Relaxed structures: P42/mnm GeO2(100) on Ia-3 Mg3P2(110)

8 cells of GeO2(100) on 1 of Mg3P2(110), with [01-1] along [1-1-1]; the film is strained by +4.1% and −3.8% in the plane and +0.0% along its normal. The learned potential PET-MAD placed the film on the substrate, for up to three pairs of terminations. DFT then relaxed up to 6 Å on each side of the interface, with the rest of the substrate held and the rest of the film rigid, and the same atoms of each slab alone.

The interface (64 Ge, 60 Mg, 128 O and 40 P atoms), relaxed in r2SCAN+rVV10:
292
Lattice="10.365 0 0 -3.455 9.7722 0 0 0 51.2" pbc="T T F"
P 4.991 0.206 6.615
P 1.788 2.481 6.842
Mg 4.308 2.537 6.756
Mg 0.942 4.81 6.768
P 5.168 7.393 6.771
P -1.514 4.699 6.994
Mg 7.427 6.688 7.029
Mg 2.829 7.98 7.055
Mg 2.648 0.105 7.348
Mg -0.648 2.337 7.301
P 1.909 6.114 8.668
Mg 5.895 8.783 8.736
Mg 5.914 1.007 8.804
Mg 4.548 5.986 8.771
P -1.925 8.296 8.901
P 5.062 3.515 8.977
Mg 7.559 3.778 9.037
Mg 2.455 3.569 9.111
Mg -0.598 6.092 9.076
P 8.465 1.343 9.172
Mg -0.837 9.653 10.799
Mg 2.422 7.316 10.853
P 5.008 7.455 10.883
Mg -0.607 2.58 11.04
P 5.178 0.009 11.079
P -1.721 4.902 11.076
Mg 7.49 7.204 11.127
Mg 7.739 0.096 11.338
P 1.894 2.333 11.25
Mg 4.51 2.474 11.284
Mg 7.515 3.682 13.04
Mg 4.51 6.284 13.041
P -1.564 8.435 12.979
Mg -0.605 5.996 13.094
P 8.801 1.452 13.178
P 1.891 6.338 13.178
Mg 0.966 0.983 13.317
Mg 2.4 3.871 13.263
Mg 0.966 8.79 13.315
P 5.019 3.78 13.378
Mg 7.876 -0.001 15.019
P 8.474 5.002 15.094
Mg -2.626 7.52 15.073
Mg 4.284 2.156 15.24
P 1.727 2.443 15.294
Mg -0.829 2.73 15.349
P 5.182 7.329 15.294
Mg 2.626 7.139 15.515
P 1.891 9.657 15.494
Mg 5.944 4.887 15.57
P 8.801 1.106 17.21
Mg 1.055 1.015 17.326
Mg 2.489 3.903 17.271
Mg -0.966 5.869 17.273
P 5.019 3.434 17.41
P -1.891 8.32 17.41
Mg 6.305 1.204 17.549
Mg 5.855 8.374 17.547
Mg 0.605 8.662 17.494
P 1.564 6.223 17.61
Mg 6.081 4.79 19.25
Mg 9.31 2.413 19.305
P 1.564 2.558 19.326
P 5.182 0 19.526
P -1.728 4.886 19.526
Mg 2.85 7.458 19.471
Mg 4.06 2.314 19.58
P 5.346 7.214 19.726
Mg -2.4 7.36 19.747
Mg 0.829 4.982 19.801
P 5.408 3.569 21.413
Mg 6.397 1.105 21.484
Mg 1.031 1.33 21.517
Mg 0.541 8.645 21.545
P 8.844 1.461 21.681
Mg 4.396 5.853 21.726
P 1.879 6.393 21.671
Mg 5.859 8.792 21.685
Mg 7.959 3.824 21.757
P -1.924 8.625 21.882
Mg 4.379 2.652 23.443
Mg 1.032 4.857 23.42
P 5.092 0.194 23.498
P 1.887 2.461 23.602
Mg 7.714 6.966 23.599
P 5.171 7.285 23.717
Mg 2.636 7.732 23.803
P -1.482 4.737 23.901
Mg 2.865 0.309 24.781
Mg -0.313 2.417 24.802
Mg 7.402 3.619 25.529
Mg 4.325 5.917 25.614
Mg 5.911 8.79 25.555
Mg -0.7 6.214 25.735
P 1.745 6.169 25.713
Mg 5.614 0.937 25.825
P 4.929 3.568 25.839
P 8.229 1.178 25.893
Mg 2.301 3.38 25.868
P -1.986 8.428 25.872
O 3.727 0.556 26.584
O 0.449 2.751 26.622
O 5.427 8.59 27.435
O 7.404 3.936 27.456
O -1.461 6.099 27.495
O 4.057 6.359 27.497
O 5.788 1.354 27.702
O 2.359 3.878 27.697
Ge 8.956 0.699 28.122
Ge 5.799 3.141 28.102
Ge 2.406 5.632 28.063
Ge -1.416 7.962 28.129
Ge 4.066 0.841 28.279
Ge 0.654 3.268 28.279
Ge 7.535 5.444 28.417
Ge 4.113 7.917 28.402
O 2.427 0.028 28.898
O 2.376 7.431 28.895
O 4.147 2.512 29.041
O 9.397 2.462 28.966
O 5.863 4.926 29.019
O 0.622 4.966 28.962
O 7.467 7.279 29.023
O 4.095 9.723 29.077
O 10.207 0.002 29.455
O -0.207 7.377 29.503
O 1.557 2.426 29.614
O 1.507 9.767 29.637
O 6.793 2.487 29.657
O 3.28 4.992 29.699
O 8.473 4.856 29.779
O 4.995 7.329 29.802
Ge 1.411 0.715 30.376
Ge 6.564 0.748 30.425
Ge 3.133 3.212 30.415
Ge -0.297 5.628 30.422
Ge 1.374 8.069 30.395
Ge 8.37 3.111 30.465
Ge 4.871 5.578 30.486
Ge 6.588 8.073 30.455
O 2.974 1.448 31.241
O 1.255 6.356 31.211
O -2.206 8.777 31.212
O 8.177 1.416 31.258
O -0.431 3.88 31.265
O 4.714 3.88 31.277
O 6.461 6.321 31.282
O 2.959 8.772 31.256
O 0.387 1.427 31.783
O 5.572 1.441 31.803
O 2.117 3.899 31.799
O 7.322 3.862 31.837
O -1.32 6.348 31.794
O 0.37 8.766 31.793
O 5.584 8.785 31.815
O 3.852 6.32 31.852
Ge 4.014 0.712 32.634
Ge 9.197 0.712 32.634
Ge 0.559 3.156 32.634
Ge 5.742 3.156 32.634
Ge 2.287 5.598 32.634
Ge 7.469 5.598 32.634
Ge -1.168 8.042 32.634
Ge 4.014 8.042 32.634
O 4.204 2.415 33.489
O 9.386 2.415 33.489
O 0.749 4.858 33.489
O 5.931 4.858 33.489
O 2.476 7.301 33.489
O 7.659 7.301 33.489
O -0.979 9.744 33.489
O 4.204 9.744 33.489
O 1.613 2.415 33.98
O 6.796 2.415 33.98
O 3.341 4.858 33.98
O 8.523 4.858 33.98
O -0.114 7.301 33.98
O 5.068 7.301 33.98
O 1.613 9.744 33.98
O 6.796 9.744 33.98
Ge 1.422 0.711 34.834
Ge 6.605 0.711 34.834
Ge 3.15 3.155 34.834
Ge 8.332 3.155 34.834
Ge -0.305 5.598 34.834
Ge 4.877 5.598 34.834
Ge 1.422 8.041 34.834
Ge 6.605 8.041 34.834
O 2.963 1.453 35.687
O 8.146 1.453 35.687
O -0.492 3.896 35.687
O 4.691 3.896 35.687
O 1.235 6.339 35.687
O 6.418 6.339 35.687
O -2.22 8.782 35.687
O 2.963 8.782 35.687
O 0.372 1.452 36.181
O 5.555 1.452 36.181
O 2.1 3.896 36.181
O 7.282 3.896 36.181
O -1.355 6.339 36.181
O 3.827 6.339 36.181
O 0.372 8.782 36.181
O 5.555 8.782 36.181
Ge 4.014 0.712 37.034
Ge 9.197 0.712 37.034
Ge 0.559 3.156 37.034
Ge 5.742 3.156 37.034
Ge 2.287 5.598 37.034
Ge 7.469 5.598 37.034
Ge -1.168 8.042 37.034
Ge 4.014 8.042 37.034
O 4.204 2.415 37.889
O 9.386 2.415 37.889
O 0.749 4.858 37.889
O 5.931 4.858 37.889
O 2.476 7.301 37.889
O 7.659 7.301 37.889
O -0.979 9.744 37.889
O 4.204 9.744 37.889
O 1.613 2.415 38.38
O 6.796 2.415 38.38
O 3.341 4.858 38.38
O 8.523 4.858 38.38
O -0.114 7.301 38.38
O 5.068 7.301 38.38
O 1.613 9.744 38.38
O 6.796 9.744 38.38
Ge 1.422 0.711 39.234
Ge 6.605 0.711 39.234
Ge 3.15 3.155 39.234
Ge 8.332 3.155 39.234
Ge -0.305 5.598 39.234
Ge 4.877 5.598 39.234
Ge 1.422 8.041 39.234
Ge 6.605 8.041 39.234
O 2.979 1.445 40.068
O 8.162 1.445 40.068
O -0.476 3.888 40.068
O 4.707 3.888 40.068
O 1.252 6.331 40.068
O 6.435 6.331 40.068
O -2.203 8.774 40.068
O 2.979 8.774 40.068
O 0.388 1.445 40.603
O 5.571 1.445 40.603
O 2.116 3.888 40.603
O 7.298 3.888 40.603
O -1.339 6.332 40.603
O 3.843 6.332 40.603
O 0.388 8.775 40.603
O 5.571 8.775 40.603
Ge 4.013 0.714 41.432
Ge 9.195 0.714 41.432
Ge 0.558 3.157 41.432
Ge 5.74 3.157 41.432
Ge 2.285 5.6 41.432
Ge 7.468 5.6 41.432
Ge -1.17 8.043 41.432
Ge 4.013 8.043 41.432
O 2.413 0.013 42.233
O 7.595 0.013 42.233
O 4.14 2.457 42.233
O 9.323 2.457 42.233
O 0.685 4.9 42.233
O 5.868 4.9 42.233
O 2.413 7.343 42.233
O 7.595 7.343 42.233
O 4.943 0.058 42.875
O 10.126 0.058 42.875
O 1.488 2.501 42.875
O 6.671 2.501 42.875
O 3.216 4.944 42.875
O 8.398 4.944 42.875
O -0.239 7.387 42.875
O 4.943 7.387 42.875
Ge 1.494 0.661 43.656
Ge 6.677 0.661 43.656
Ge 3.222 3.104 43.656
Ge 8.404 3.104 43.656
Ge -0.233 5.547 43.656
Ge 4.949 5.547 43.656
Ge 1.494 7.99 43.656
Ge 6.677 7.99 43.656
O 2.782 1.583 44.609
O 7.964 1.583 44.609
O -0.673 4.027 44.609
O 4.509 4.027 44.609
O 1.054 6.47 44.609
O 6.237 6.47 44.609
O -2.401 8.913 44.609
O 2.782 8.913 44.609

The strained slab of P42/mnm GeO2(100) alone (64 Ge and 128 O atoms), relaxed in r2SCAN+rVV10:
192
Lattice="10.365 0 0 -3.455 9.7722 0 0 0 30.72" pbc="T T F"
O 0.195 1.566 6.696
O 5.38 1.564 6.692
O 1.924 4.008 6.694
O 7.106 4.007 6.695
O 3.655 6.447 6.691
O -1.533 6.451 6.696
O 0.195 8.896 6.696
O 5.376 8.893 6.698
Ge 4.088 0.648 7.641
Ge 9.27 0.645 7.641
Ge 0.634 3.09 7.641
Ge 5.816 3.087 7.64
Ge 2.362 5.532 7.638
Ge 7.542 5.531 7.641
Ge -1.095 7.975 7.641
Ge 4.087 7.97 7.641
O 2.355 0.044 8.424
O 7.538 0.04 8.424
O 4.083 2.489 8.427
O 9.267 2.486 8.425
O 0.63 4.932 8.425
O 5.809 4.929 8.425
O 2.353 7.371 8.429
O 7.537 7.373 8.425
O 5.004 0.004 9.063
O 10.186 0.003 9.062
O 1.548 2.446 9.064
O 6.732 2.446 9.063
O 3.277 4.889 9.061
O 8.459 4.889 9.063
O -0.177 7.331 9.062
O 5.004 7.331 9.064
Ge 1.423 0.703 9.864
Ge 6.607 0.703 9.864
Ge 3.15 3.147 9.865
Ge 8.334 3.146 9.864
Ge -0.304 5.589 9.864
Ge 4.878 5.589 9.865
Ge 1.423 8.033 9.866
Ge 6.606 8.033 9.864
O 2.979 1.435 10.695
O 8.163 1.435 10.696
O -0.474 3.879 10.696
O 4.708 3.877 10.695
O 1.253 6.321 10.695
O 6.435 6.321 10.694
O -2.202 8.764 10.695
O 2.98 8.765 10.696
O 0.393 1.432 11.229
O 5.575 1.432 11.229
O 2.118 3.877 11.229
O 7.302 3.876 11.229
O -1.335 6.319 11.23
O 3.847 6.319 11.229
O 0.392 8.762 11.231
O 5.574 8.763 11.228
Ge 4.016 0.701 12.06
Ge 9.199 0.701 12.06
Ge 0.561 3.144 12.06
Ge 5.744 3.144 12.06
Ge 2.289 5.587 12.06
Ge 7.471 5.587 12.06
Ge -1.166 8.03 12.06
Ge 4.016 8.03 12.06
O 4.206 2.404 12.914
O 9.389 2.404 12.914
O 0.751 4.847 12.914
O 5.934 4.847 12.914
O 2.478 7.29 12.914
O 7.661 7.29 12.914
O -0.977 9.733 12.914
O 4.206 9.733 12.914
O 1.615 2.404 13.406
O 6.798 2.404 13.406
O 3.343 4.847 13.406
O 8.525 4.847 13.406
O -0.112 7.29 13.406
O 5.07 7.29 13.406
O 1.615 9.733 13.406
O 6.798 9.733 13.406
Ge 1.424 0.7 14.26
Ge 6.607 0.7 14.26
Ge 3.152 3.143 14.26
Ge 8.334 3.143 14.26
Ge -0.303 5.586 14.26
Ge 4.879 5.586 14.26
Ge 1.424 8.029 14.26
Ge 6.607 8.029 14.26
O 2.965 1.441 15.113
O 8.148 1.441 15.113
O -0.49 3.884 15.113
O 4.692 3.884 15.113
O 1.237 6.327 15.113
O 6.42 6.327 15.113
O -2.217 8.771 15.113
O 2.965 8.771 15.113
O 0.374 1.441 15.607
O 5.557 1.441 15.607
O 2.102 3.884 15.607
O 7.284 3.884 15.607
O -1.353 6.327 15.607
O 3.829 6.327 15.607
O 0.374 8.77 15.607
O 5.557 8.77 15.607
Ge 4.016 0.701 16.46
Ge 9.199 0.701 16.46
Ge 0.561 3.144 16.46
Ge 5.744 3.144 16.46
Ge 2.289 5.587 16.46
Ge 7.471 5.587 16.46
Ge -1.166 8.03 16.46
Ge 4.016 8.03 16.46
O 4.206 2.404 17.315
O 9.389 2.404 17.315
O 0.751 4.847 17.315
O 5.934 4.847 17.315
O 2.478 7.29 17.315
O 7.661 7.29 17.315
O -0.977 9.733 17.315
O 4.206 9.733 17.315
O 1.615 2.404 17.806
O 6.798 2.404 17.806
O 3.343 4.847 17.806
O 8.525 4.847 17.806
O -0.112 7.29 17.806
O 5.07 7.29 17.806
O 1.615 9.733 17.806
O 6.798 9.733 17.806
Ge 1.424 0.7 18.66
Ge 6.607 0.7 18.66
Ge 3.152 3.143 18.66
Ge 8.334 3.143 18.66
Ge -0.303 5.586 18.66
Ge 4.879 5.586 18.66
Ge 1.424 8.029 18.66
Ge 6.607 8.029 18.66
O 2.981 1.433 19.494
O 8.164 1.433 19.494
O -0.474 3.876 19.494
O 4.709 3.876 19.494
O 1.254 6.319 19.494
O 6.436 6.319 19.494
O -2.201 8.762 19.494
O 2.981 8.762 19.494
O 0.39 1.434 20.029
O 5.573 1.434 20.029
O 2.118 3.877 20.029
O 7.3 3.877 20.029
O -1.337 6.32 20.029
O 3.845 6.32 20.029
O 0.39 8.763 20.029
O 5.573 8.763 20.029
Ge 4.015 0.702 20.858
Ge 9.197 0.702 20.858
Ge 0.56 3.145 20.858
Ge 5.742 3.145 20.858
Ge 2.287 5.588 20.858
Ge 7.47 5.588 20.858
Ge -1.168 8.031 20.858
Ge 4.015 8.031 20.858
O 2.415 0.002 21.659
O 7.597 0.002 21.659
O 4.142 2.445 21.659
O 9.325 2.445 21.659
O 0.687 4.888 21.659
O 5.87 4.888 21.659
O 2.415 7.331 21.659
O 7.597 7.331 21.659
O 4.945 0.046 22.301
O 10.128 0.046 22.301
O 1.49 2.49 22.301
O 6.673 2.49 22.301
O 3.218 4.933 22.301
O 8.4 4.933 22.301
O -0.237 7.376 22.301
O 4.945 7.376 22.301
Ge 1.496 0.649 23.082
Ge 6.679 0.649 23.082
Ge 3.224 3.093 23.082
Ge 8.406 3.093 23.082
Ge -0.231 5.536 23.082
Ge 4.951 5.536 23.082
Ge 1.496 7.979 23.082
Ge 6.679 7.979 23.082
O 2.784 1.572 24.034
O 7.966 1.572 24.034
O -0.671 4.015 24.034
O 4.511 4.015 24.034
O 1.056 6.458 24.034
O 6.239 6.458 24.034
O -2.399 8.901 24.034
O 2.784 8.901 24.034

The interface (64 Ge, 60 Mg, 128 O and 40 P atoms), relaxed in r2SCAN+rVV10:
292
Lattice="10.365 0 0 -3.455 9.7722 0 0 0 51.2" pbc="T T F"
P 1.97 6.042 6.531
P -1.824 8.316 6.719
Mg 5.913 1.076 6.821
P 4.918 3.377 6.796
Mg 4.399 5.837 6.916
Mg 6.279 9.114 6.915
P 8.389 1.398 6.952
Mg -0.38 6.368 7.062
Mg 2.368 3.721 7.182
Mg 7.32 3.669 7.279
Mg -0.865 9.647 8.557
Mg 2.407 7.288 8.664
P 5.074 7.511 8.672
Mg -0.622 2.533 8.841
P -1.613 4.895 8.886
Mg 7.602 7.211 8.864
P 1.683 9.751 8.932
P 1.855 2.284 9.138
Mg 7.687 0.139 9.176
Mg 4.47 2.453 9.178
P -1.575 8.423 10.845
Mg 7.545 3.701 10.898
Mg 4.535 6.312 10.87
P 8.79 1.45 11.037
Mg -0.594 6.023 10.983
P 1.907 6.345 11.037
Mg 2.387 3.877 11.124
Mg 0.948 0.952 11.191
P 5.031 3.797 11.226
Mg 0.928 8.777 11.182
Mg 7.876 -0.001 12.866
P 8.474 5.002 12.942
Mg -2.626 7.52 12.921
Mg 4.284 2.156 13.087
P 1.727 2.443 13.142
P 5.182 7.329 13.142
Mg -0.829 2.73 13.197
P 1.891 9.657 13.342
Mg 5.944 4.887 13.418
Mg 2.626 7.139 13.363
P 8.801 1.106 15.058
Mg 2.489 3.903 15.119
Mg -0.966 5.869 15.121
Mg 1.055 1.015 15.174
P 5.019 3.434 15.258
P -1.891 8.32 15.258
Mg 0.605 8.662 15.342
Mg 6.305 1.204 15.396
Mg 5.855 8.374 15.395
P 1.564 6.223 15.457
Mg 6.081 4.79 17.098
Mg 9.31 2.413 17.152
P 1.564 2.558 17.174
Mg 2.85 7.458 17.319
P 5.182 0 17.373
Mg 4.06 2.314 17.428
P -1.728 4.886 17.373
Mg 0.829 4.982 17.649
P 5.346 7.214 17.573
Mg -2.4 7.36 17.595
P 5.346 3.549 19.289
Mg 6.305 1.11 19.405
Mg 1.055 1.398 19.352
Mg 0.605 8.568 19.351
P 8.801 1.452 19.489
P 1.891 6.338 19.489
Mg 7.876 3.904 19.626
Mg 4.421 5.869 19.628
Mg 5.855 8.757 19.573
P -1.891 8.666 19.689
Mg 0.953 4.89 21.331
P 5 0.128 21.424
Mg 4.241 2.624 21.351
P 1.707 2.43 21.641
Mg 7.762 7.026 21.559
P 5.202 7.323 21.589
Mg 2.648 7.655 21.646
Mg 9.522 2.256 21.785
P -1.565 4.76 21.857
Mg -0.972 9.755 21.887
P 1.909 6.021 23.474
Mg 4.506 5.899 23.575
Mg 5.957 8.745 23.593
Mg 5.794 1.014 23.686
P 8.362 1.25 23.72
P 4.982 3.454 23.661
Mg 7.485 3.711 23.842
P -1.87 8.293 23.751
Mg 2.361 3.562 23.875
Mg -0.539 6.073 23.94
Mg -0.521 2.372 25.505
Mg 7.483 6.904 25.638
Mg 2.447 7.198 25.623
Mg -0.788 9.682 25.557
P 5.06 7.269 25.652
P -1.614 4.663 25.844
Mg 7.844 0.121 25.934
P 1.75 9.562 25.857
P 1.949 2.286 26.004
Mg 4.655 3.465 26.132
O 9.404 1.141 26.893
O 6.124 4.232 27.384
O -0.747 9.163 27.43
O 4.649 2.141 27.526
O 1.266 4.672 27.459
O 2.72 6.876 27.517
O -2.357 7.026 27.49
O 4.325 9.333 27.749
Ge 7.782 5.161 28.041
Ge 4.369 0.295 28.09
Ge 1.142 2.926 28.139
Ge 4.275 7.627 28.237
Ge 9.42 0.271 28.406
Ge -0.925 7.68 28.429
Ge 6.037 2.779 28.5
Ge 2.533 5.353 28.463
O 0.711 0.997 28.989
O 7.744 3.364 28.992
O 4.263 5.843 29.026
O -0.898 5.908 29.027
O 6.007 8.283 29.035
O 5.979 1.003 29.116
O 2.616 3.518 29.104
O 0.778 8.297 29.064
O -0.066 3.463 29.549
O 3.325 1.034 29.586
O 6.814 5.859 29.601
O 8.54 1.028 29.769
O 5.108 3.466 29.84
O 3.348 8.283 29.771
O -1.837 8.36 29.792
O 1.632 5.934 29.855
Ge 1.743 0.348 30.454
Ge 6.937 0.285 30.512
Ge 3.497 2.735 30.521
Ge 8.711 2.759 30.478
Ge 0.015 5.194 30.48
Ge 5.247 5.207 30.507
Ge 6.948 7.608 30.486
Ge 1.739 7.682 30.543
O 1.91 2.046 31.29
O 7.109 2.045 31.331
O -1.53 4.467 31.286
O 3.646 4.498 31.343
O 0.159 6.934 31.341
O 5.38 6.916 31.303
O -3.286 9.372 31.318
O 1.905 9.378 31.342
O -0.654 2.045 31.864
O 4.499 2.025 31.887
O 1.042 4.457 31.864
O 6.253 4.493 31.893
O -2.41 6.896 31.865
O 2.772 6.937 31.914
O -0.676 9.383 31.862
O 4.504 9.357 31.888
Ge 4.341 0.32 32.703
Ge 9.523 0.32 32.703
Ge 0.886 2.763 32.703
Ge 6.068 2.763 32.703
Ge 2.613 5.206 32.703
Ge 7.796 5.206 32.703
Ge -0.842 7.649 32.703
Ge 4.341 7.649 32.703
O 0.7 1.067 33.558
O 5.882 1.067 33.558
O 2.427 3.51 33.558
O 7.61 3.51 33.558
O -1.028 5.953 33.558
O 4.155 5.953 33.558
O 0.7 8.396 33.558
O 5.883 8.396 33.558
O 3.291 1.067 34.049
O 8.474 1.067 34.049
O -0.164 3.51 34.049
O 5.019 3.51 34.049
O 1.563 5.953 34.049
O 6.746 5.953 34.049
O -1.891 8.396 34.049
O 3.291 8.396 34.049
Ge 1.749 0.319 34.903
Ge 6.931 0.319 34.903
Ge 3.476 2.762 34.903
Ge 8.659 2.762 34.903
Ge 0.021 5.205 34.903
Ge 5.204 5.205 34.903
Ge 1.749 7.648 34.903
Ge 6.931 7.648 34.903
O 1.934 2.019 35.757
O 7.116 2.019 35.757
O -1.521 4.462 35.757
O 3.661 4.462 35.757
O 0.206 6.905 35.757
O 5.389 6.905 35.757
O -3.249 9.348 35.757
O 1.934 9.348 35.757
O -0.658 2.019 36.251
O 4.525 2.019 36.251
O 1.07 4.463 36.251
O 6.252 4.463 36.251
O -2.385 6.906 36.251
O 2.797 6.906 36.251
O -0.658 9.349 36.251
O 4.525 9.349 36.251
Ge 4.341 0.32 37.103
Ge 9.523 0.32 37.103
Ge 0.886 2.763 37.103
Ge 6.068 2.763 37.103
Ge 2.613 5.206 37.103
Ge 7.796 5.206 37.103
Ge -0.842 7.649 37.103
Ge 4.341 7.649 37.103
O 0.7 1.067 37.958
O 5.882 1.067 37.958
O 2.427 3.51 37.958
O 7.61 3.51 37.958
O -1.028 5.953 37.958
O 4.155 5.953 37.958
O 0.7 8.396 37.958
O 5.883 8.396 37.958
O 3.291 1.067 38.449
O 8.474 1.067 38.449
O -0.164 3.51 38.449
O 5.019 3.51 38.449
O 1.563 5.953 38.449
O 6.746 5.953 38.449
O -1.891 8.396 38.449
O 3.291 8.396 38.449
Ge 1.749 0.319 39.303
Ge 6.931 0.319 39.303
Ge 3.476 2.762 39.303
Ge 8.659 2.762 39.303
Ge 0.021 5.205 39.303
Ge 5.204 5.205 39.303
Ge 1.749 7.648 39.303
Ge 6.931 7.648 39.303
O 1.921 2.032 40.138
O 7.104 2.032 40.138
O -1.534 4.475 40.138
O 3.648 4.475 40.138
O 0.193 6.918 40.138
O 5.376 6.918 40.138
O -3.262 9.361 40.138
O 1.921 9.361 40.138
O -0.67 2.032 40.672
O 4.513 2.032 40.672
O 1.058 4.475 40.672
O 6.24 4.475 40.672
O -2.397 6.918 40.672
O 2.785 6.918 40.672
O -0.67 9.361 40.672
O 4.513 9.361 40.672
Ge 4.342 0.319 41.501
Ge 9.525 0.319 41.501
Ge 0.887 2.762 41.501
Ge 6.07 2.762 41.501
Ge 2.615 5.205 41.501
Ge 7.797 5.205 41.501
Ge -0.84 7.648 41.501
Ge 4.342 7.648 41.501
O 0.761 1.02 42.303
O 5.943 1.02 42.303
O 2.488 3.463 42.303
O 7.671 3.463 42.303
O -0.967 5.906 42.303
O 4.216 5.906 42.303
O 0.761 8.35 42.303
O 5.943 8.35 42.303
O 3.414 0.978 42.945
O 8.596 0.978 42.945
O -0.041 3.421 42.945
O 5.141 3.421 42.945
O 1.686 5.864 42.945
O 6.869 5.864 42.945
O -1.769 8.307 42.945
O 3.414 8.307 42.945
Ge 1.677 0.37 43.726
Ge 6.859 0.37 43.726
Ge 3.405 2.813 43.726
Ge 8.587 2.813 43.726
Ge -0.051 5.256 43.726
Ge 5.132 5.256 43.726
Ge 1.677 7.7 43.726
Ge 6.859 7.7 43.726
O 2.118 1.892 44.678
O 7.3 1.892 44.678
O -1.337 4.335 44.678
O 3.845 4.335 44.678
O 0.39 6.778 44.678
O 5.573 6.778 44.678
O -3.065 9.221 44.678
O 2.118 9.221 44.678
